Relaxed surfaces of LiBiTiO4 (P2/c)

Miller indices refer to the conventional cell with roughly a = 12.0 Å, b = 5.3 Å, c = 5.3 Å, beta = 89.5°. A slab's termination, or an adsorbate's site, needn't be the most stable one. Unless it was free, the lattice is the bulk crystal's, which may come from another functional.

A (100) slab (4 Bi, 4 Li, 16 O and 4 Ti atoms), relaxed in r2SCAN+rVV10:
28
Lattice="5.3361 0 0 0 5.3297 0 0 0 24.7871" pbc="T T F"
O 0.281 0.867 7.7
O 2.949 4.463 7.7
Bi 2.432 1.241 7.888
Bi 5.1 4.088 7.888
O 3.904 2.425 9.412
O 1.236 2.904 9.412
O 1.849 0.383 9.786
O 4.517 4.947 9.786
Ti 0.054 1.333 9.944
Ti 2.722 3.997 9.944
O 0.032 1.384 11.707
O 2.7 3.945 11.707
Li 1.379 0.03 12.394
Li 1.379 2.671 12.394
Li 4.047 2.659 12.394
Li 4.047 5.299 12.394
O 2.725 1.384 13.08
O 0.057 3.945 13.08
Ti 2.704 1.333 14.843
Ti 0.036 3.997 14.843
O 0.909 0.383 15.001
O 3.577 4.947 15.001
O 4.19 2.425 15.375
O 1.522 2.904 15.375
Bi 0.326 1.241 16.899
Bi 2.994 4.088 16.899
O 2.477 0.867 17.088
O 5.145 4.463 17.088

A (100) slab (8 Bi, 8 Li, 32 O and 8 Ti atoms), relaxed in r2SCAN+rVV10 with the first 36 atoms held:
56
Lattice="5.3361 0 0 0 5.3297 0 0 0 36.8838" pbc="T T F"
O 0.042 1.343 11.721
O 2.71 3.987 11.721
Li 1.379 0.003 12.394
Li 1.379 2.666 12.394
Li 4.047 2.664 12.394
Li 4.047 5.327 12.394
O 2.716 1.343 13.066
O 0.048 3.987 13.066
Ti 2.717 1.382 14.831
Ti 0.049 3.948 14.831
O 1.231 0.085 15.273
O 4.058 2.623 15.289
O 1.39 2.706 15.289
O 3.899 5.244 15.273
Bi 0.276 1.164 16.987
Bi 2.944 4.166 16.987
O 2.459 1.006 17.437
O 5.127 4.324 17.437
O 0.389 1.006 19.447
O 3.057 4.324 19.447
Bi 2.571 1.164 19.897
Bi 5.239 4.166 19.897
O 1.616 0.085 21.611
O 4.126 2.623 21.595
O 1.458 2.706 21.595
O 4.284 5.244 21.611
Ti 0.131 1.382 22.053
Ti 2.799 3.948 22.053
O 0.132 1.343 23.818
O 2.8 3.987 23.818
Li 1.469 0.003 24.49
Li 1.469 2.666 24.49
Li 4.137 2.664 24.49
Li 4.137 5.327 24.49
O 2.805 1.343 25.163
O 0.137 3.987 25.163
O 0.287 0.87 7.703
O 2.955 4.459 7.703
Bi 2.438 1.24 7.898
Bi 5.106 4.09 7.898
O 3.909 2.424 9.438
O 1.241 2.905 9.438
O 1.853 0.383 9.785
O 4.521 4.947 9.785
Ti 0.063 1.33 9.956
Ti 2.731 4 9.956
Ti 2.784 1.33 26.928
Ti 0.116 4 26.928
O 0.994 0.383 27.099
O 3.662 4.947 27.099
O 4.274 2.424 27.446
O 1.606 2.905 27.446
Bi 0.409 1.24 28.986
Bi 3.077 4.09 28.986
O 2.561 0.87 29.181
O 5.229 4.459 29.181
